Relaxed structures from a DFT study of MoO(C2H5)Cl3 adsorbed on Mo(110)

They can include metastable forms and reference structures, such as a clean host or a free molecule. Learned potentials proposed many of the starting structures, and made any amorphous part.

A slab (C2Cl3H5Mo65O), relaxed in rev-vdW-DF2 with the first 32 atoms held:
76
Lattice="10.9074 0 0 -3.6358 10.2836 0 0 0 25" pbc="T T F"
Mo 0 0 6
Mo 2.727 0 6
Mo 5.454 0 6
Mo 8.181 0 6
Mo -0.909 2.571 6
Mo 1.818 2.571 6
Mo 4.545 2.571 6
Mo 7.272 2.571 6
Mo -1.818 5.142 6
Mo 0.909 5.142 6
Mo 3.636 5.142 6
Mo 6.363 5.142 6
Mo -2.727 7.713 6
Mo 0 7.713 6
Mo 2.727 7.713 6
Mo 5.454 7.713 6
Mo 0.909 1.285 8.226
Mo 3.636 1.285 8.226
Mo 6.363 1.285 8.226
Mo 9.089 1.285 8.226
Mo 0 3.856 8.226
Mo 2.727 3.856 8.226
Mo 5.454 3.856 8.226
Mo 8.181 3.856 8.226
Mo -0.909 6.427 8.226
Mo 1.818 6.427 8.226
Mo 4.545 6.427 8.226
Mo 7.272 6.427 8.226
Mo -1.818 8.998 8.226
Mo 0.909 8.998 8.226
Mo 3.636 8.998 8.226
Mo 6.363 8.998 8.226
Mo -1.799 5.144 10.445
Mo 6.383 5.172 10.438
Mo -0.001 7.686 10.427
Mo 5.46 7.732 10.443
Mo -0.935 10.254 10.438
Mo 8.175 0.003 10.464
Mo 10.887 0.013 10.452
Mo 1.825 2.542 10.505
Mo 4.527 2.573 10.479
Mo 7.271 2.59 10.469
Mo 9.995 2.571 10.482
Mo 0.935 5.128 10.486
Mo 3.648 5.145 10.47
Mo 2.727 7.708 10.47
Mo 8.17 7.716 10.466
Mo 1.811 10.28 10.459
Mo -1.854 8.99 12.541
Mo 3.584 1.155 12.607
Mo 6.294 1.286 12.636
Mo 9.134 1.264 12.6
Mo -0.121 3.912 12.594
Mo 5.53 3.982 12.614
Mo -0.905 6.425 12.609
Mo 1.727 6.477 12.641
Mo 7.251 6.465 12.553
Mo 0.934 8.944 12.637
Mo 3.7 8.991 12.563
Mo 6.374 9.047 12.634
Mo 0.894 1.35 12.73
Mo 8.209 3.818 12.7
Mo 4.554 6.432 12.652
Mo 2.786 3.845 12.758
O 2.386 2.147 14.022
Mo 4.441 2.648 14.485
Cl 2.978 5.736 14.624
Cl 5.001 0.152 14.708
Cl 6.759 3.659 14.867
C 4.161 2.743 16.632
H 4.057 3.844 16.744
H 3.165 2.291 16.787
H 5.293 1.096 17.497
H 6.177 2.635 17.472
C 5.183 2.185 17.61
H 4.885 2.37 18.657

A slab (C2Cl3H5Mo65O), relaxed in rev-vdW-DF2 with the first 32 atoms held:
76
Lattice="10.9074 0 0 -3.6358 10.2836 0 0 0 25" pbc="T T F"
Mo 0 0 6
Mo 2.727 0 6
Mo 5.454 0 6
Mo 8.181 0 6
Mo -0.909 2.571 6
Mo 1.818 2.571 6
Mo 4.545 2.571 6
Mo 7.272 2.571 6
Mo -1.818 5.142 6
Mo 0.909 5.142 6
Mo 3.636 5.142 6
Mo 6.363 5.142 6
Mo -2.727 7.713 6
Mo 0 7.713 6
Mo 2.727 7.713 6
Mo 5.454 7.713 6
Mo 0.909 1.285 8.226
Mo 3.636 1.285 8.226
Mo 6.363 1.285 8.226
Mo 9.089 1.285 8.226
Mo 0 3.856 8.226
Mo 2.727 3.856 8.226
Mo 5.454 3.856 8.226
Mo 8.181 3.856 8.226
Mo -0.909 6.427 8.226
Mo 1.818 6.427 8.226
Mo 4.545 6.427 8.226
Mo 7.272 6.427 8.226
Mo -1.818 8.998 8.226
Mo 0.909 8.998 8.226
Mo 3.636 8.998 8.226
Mo 6.363 8.998 8.226
Mo -1.799 5.145 10.445
Mo 6.383 5.171 10.439
Mo -0.001 7.686 10.428
Mo 5.461 7.731 10.443
Mo -0.934 10.253 10.438
Mo 8.175 0.003 10.464
Mo 10.887 0.013 10.451
Mo 1.825 2.543 10.504
Mo 4.528 2.573 10.479
Mo 7.271 2.59 10.468
Mo 9.995 2.571 10.482
Mo 0.934 5.129 10.486
Mo 3.648 5.146 10.47
Mo 2.727 7.709 10.47
Mo 8.17 7.716 10.467
Mo 1.811 10.28 10.459
Mo -1.853 8.989 12.541
Mo 3.584 1.16 12.606
Mo 6.298 1.282 12.634
Mo 9.135 1.263 12.6
Mo -0.122 3.912 12.594
Mo 5.527 3.981 12.613
Mo -0.905 6.425 12.61
Mo 1.726 6.478 12.641
Mo 7.25 6.464 12.554
Mo 0.934 8.947 12.638
Mo 3.701 8.989 12.563
Mo 6.374 9.046 12.634
Mo 0.892 1.349 12.728
Mo 8.207 3.817 12.701
Mo 4.555 6.43 12.653
Mo 2.785 3.844 12.758
O 2.382 2.147 14.018
Mo 4.436 2.65 14.485
Cl 2.975 5.735 14.624
Cl 5.012 0.162 14.712
Cl 6.766 3.646 14.871
C 4.165 2.771 16.631
H 2.037 2.278 16.683
H 4.034 3.869 16.741
H 3.105 0.914 17.06
H 5.105 2.508 17.145
C 2.975 2 17.185
H 2.84 2.186 18.265

A slab (C2Cl3H5Mo65O), relaxed in rev-vdW-DF2 with the first 32 atoms held:
76
Lattice="10.9074 0 0 -3.6358 10.2836 0 0 0 25" pbc="T T F"
Mo 0 0 6
Mo 2.727 0 6
Mo 5.454 0 6
Mo 8.181 0 6
Mo -0.909 2.571 6
Mo 1.818 2.571 6
Mo 4.545 2.571 6
Mo 7.272 2.571 6
Mo -1.818 5.142 6
Mo 0.909 5.142 6
Mo 3.636 5.142 6
Mo 6.363 5.142 6
Mo -2.727 7.713 6
Mo 0 7.713 6
Mo 2.727 7.713 6
Mo 5.454 7.713 6
Mo 0.909 1.285 8.226
Mo 3.636 1.285 8.226
Mo 6.363 1.285 8.226
Mo 9.089 1.285 8.226
Mo 0 3.856 8.226
Mo 2.727 3.856 8.226
Mo 5.454 3.856 8.226
Mo 8.181 3.856 8.226
Mo -0.909 6.427 8.226
Mo 1.818 6.427 8.226
Mo 4.545 6.427 8.226
Mo 7.272 6.427 8.226
Mo -1.818 8.998 8.226
Mo 0.909 8.998 8.226
Mo 3.636 8.998 8.226
Mo 6.363 8.998 8.226
Mo 9.987 2.557 10.434
Mo -1.794 5.142 10.443
Mo 6.373 5.17 10.437
Mo -0.937 10.275 10.441
Mo 5.436 0.002 10.463
Mo 8.169 0.006 10.471
Mo 10.882 0.001 10.457
Mo 1.809 2.564 10.474
Mo 4.543 2.579 10.485
Mo 7.286 2.564 10.456
Mo 0.917 5.132 10.469
Mo 3.646 5.152 10.513
Mo 0.008 7.706 10.457
Mo 2.736 7.726 10.459
Mo 5.439 7.729 10.454
Mo 8.178 7.717 10.469
Mo 9.132 1.244 12.602
Mo 8.218 3.84 12.606
Mo 0.002 3.885 12.614
Mo 5.553 3.89 12.583
Mo -0.987 6.468 12.616
Mo 1.709 6.506 12.63
Mo 7.256 6.463 12.553
Mo -1.82 8.983 12.551
Mo 0.906 8.965 12.618
Mo 3.63 8.967 12.604
Mo 6.319 8.983 12.614
Mo 3.644 1.219 12.657
Mo 0.865 1.348 12.656
Mo 6.317 1.283 12.713
Mo 2.746 3.893 12.729
Mo 4.503 6.413 12.702
O 4.261 4.677 13.972
Mo 4.536 2.565 14.608
Cl 1.282 4.883 14.572
Cl 7.001 2.956 14.727
Cl 2.219 1.416 14.827
H 4.299 0.304 16.228
C 4.938 1.194 16.211
H 5.988 0.909 16.345
H 4.049 3.212 16.602
C 4.471 2.299 17.149
H 3.625 2.003 17.785
H 5.276 2.721 17.764

A slab (C2Cl3H5Mo65O), relaxed in rev-vdW-DF2 with the first 32 atoms held:
76
Lattice="10.9074 0 0 -3.6358 10.2836 0 0 0 25" pbc="T T F"
Mo 0 0 6
Mo 2.727 0 6
Mo 5.454 0 6
Mo 8.181 0 6
Mo -0.909 2.571 6
Mo 1.818 2.571 6
Mo 4.545 2.571 6
Mo 7.272 2.571 6
Mo -1.818 5.142 6
Mo 0.909 5.142 6
Mo 3.636 5.142 6
Mo 6.363 5.142 6
Mo -2.727 7.713 6
Mo 0 7.713 6
Mo 2.727 7.713 6
Mo 5.454 7.713 6
Mo 0.909 1.285 8.226
Mo 3.636 1.285 8.226
Mo 6.363 1.285 8.226
Mo 9.089 1.285 8.226
Mo 0 3.856 8.226
Mo 2.727 3.856 8.226
Mo 5.454 3.856 8.226
Mo 8.181 3.856 8.226
Mo -0.909 6.427 8.226
Mo 1.818 6.427 8.226
Mo 4.545 6.427 8.226
Mo 7.272 6.427 8.226
Mo -1.818 8.998 8.226
Mo 0.909 8.998 8.226
Mo 3.636 8.998 8.226
Mo 6.363 8.998 8.226
Mo 0.929 5.128 10.44
Mo 2.737 0.011 10.469
Mo 5.47 0.006 10.453
Mo 1.806 2.574 10.456
Mo 4.539 2.568 10.481
Mo 7.275 2.553 10.457
Mo 9.988 2.571 10.474
Mo 6.361 5.118 10.465
Mo 9.057 5.128 10.481
Mo 3.629 5.15 10.45
Mo 0.003 7.741 10.455
Mo 2.727 7.723 10.453
Mo 5.458 7.713 10.467
Mo 8.172 7.71 10.467
Mo -3.619 10.282 10.477
Mo 4.559 10.279 10.46
Mo -0.813 6.448 12.492
Mo 0.902 1.304 12.61
Mo 3.615 1.306 12.574
Mo 6.399 1.297 12.594
Mo 9.08 1.31 12.624
Mo 0.056 3.84 12.627
Mo 2.74 3.843 12.615
Mo 5.419 3.828 12.562
Mo 1.865 6.38 12.625
Mo 4.499 6.439 12.583
Mo 0.952 8.99 12.626
Mo 3.593 9.028 12.609
Mo 8.224 3.857 12.714
Mo 7.217 6.431 12.69
Mo -1.864 8.98 12.734
Mo 6.303 9.03 12.654
O 8.063 5.27 14.238
Cl 0.105 5.717 14.732
Mo -2.108 7.005 14.765
Cl 6.381 7.672 14.82
Cl -0.441 9.049 14.785
C -2.06 7.567 16.869
H -2.053 9.743 16.994
H 7.234 9.026 17.107
H 8.244 6.707 17.232
H -1.019 7.421 17.205
C -2.619 8.884 17.385
H -2.562 8.936 18.487

A slab (C2Cl3H5Mo65O), relaxed in rev-vdW-DF2 with the first 32 atoms held:
76
Lattice="10.9074 0 0 -3.6358 10.2836 0 0 0 25" pbc="T T F"
Mo 0 0 6
Mo 2.727 0 6
Mo 5.454 0 6
Mo 8.181 0 6
Mo -0.909 2.571 6
Mo 1.818 2.571 6
Mo 4.545 2.571 6
Mo 7.272 2.571 6
Mo -1.818 5.142 6
Mo 0.909 5.142 6
Mo 3.636 5.142 6
Mo 6.363 5.142 6
Mo -2.727 7.713 6
Mo 0 7.713 6
Mo 2.727 7.713 6
Mo 5.454 7.713 6
Mo 0.909 1.285 8.226
Mo 3.636 1.285 8.226
Mo 6.363 1.285 8.226
Mo 9.089 1.285 8.226
Mo 0 3.856 8.226
Mo 2.727 3.856 8.226
Mo 5.454 3.856 8.226
Mo 8.181 3.856 8.226
Mo -0.909 6.427 8.226
Mo 1.818 6.427 8.226
Mo 4.545 6.427 8.226
Mo 7.272 6.427 8.226
Mo -1.818 8.998 8.226
Mo 0.909 8.998 8.226
Mo 3.636 8.998 8.226
Mo 6.363 8.998 8.226
Mo -1.811 5.159 10.432
Mo 6.381 5.175 10.428
Mo 0.001 7.697 10.441
Mo 5.436 7.729 10.447
Mo -0.934 10.259 10.442
Mo 7.262 10.262 10.429
Mo 5.431 0.002 10.482
Mo 8.159 0.014 10.493
Mo -0.907 2.567 10.48
Mo 1.815 2.554 10.472
Mo 4.54 2.559 10.48
Mo 7.286 2.578 10.463
Mo 0.922 5.13 10.479
Mo 3.657 5.148 10.481
Mo 2.729 7.717 10.474
Mo 8.175 7.715 10.458
Mo 7.285 6.408 12.548
Mo 3.565 1.222 12.64
Mo 9.173 1.193 12.596
Mo 5.539 3.918 12.566
Mo -0.066 3.95 12.596
Mo -0.916 6.431 12.615
Mo 1.73 6.522 12.59
Mo 3.692 8.912 12.602
Mo -1.863 9.026 12.557
Mo 6.339 8.975 12.623
Mo 0.911 1.277 12.677
Mo 2.717 3.838 12.746
Mo 8.165 3.868 12.663
Mo 4.479 6.41 12.715
Mo 0.94 8.981 12.655
Mo 6.317 1.348 12.809
O 4.22 4.765 13.998
Mo 4.479 2.723 14.463
Cl 8.048 2.145 14.573
Cl 1.04 3.015 14.601
Cl 4.914 0.258 14.742
C 4.368 2.947 16.613
H 2.965 4.618 16.735
H 4.669 5.108 16.742
H 5.388 2.673 16.949
H 3.679 2.166 16.985
C 3.968 4.337 17.095
H 3.942 4.393 18.197
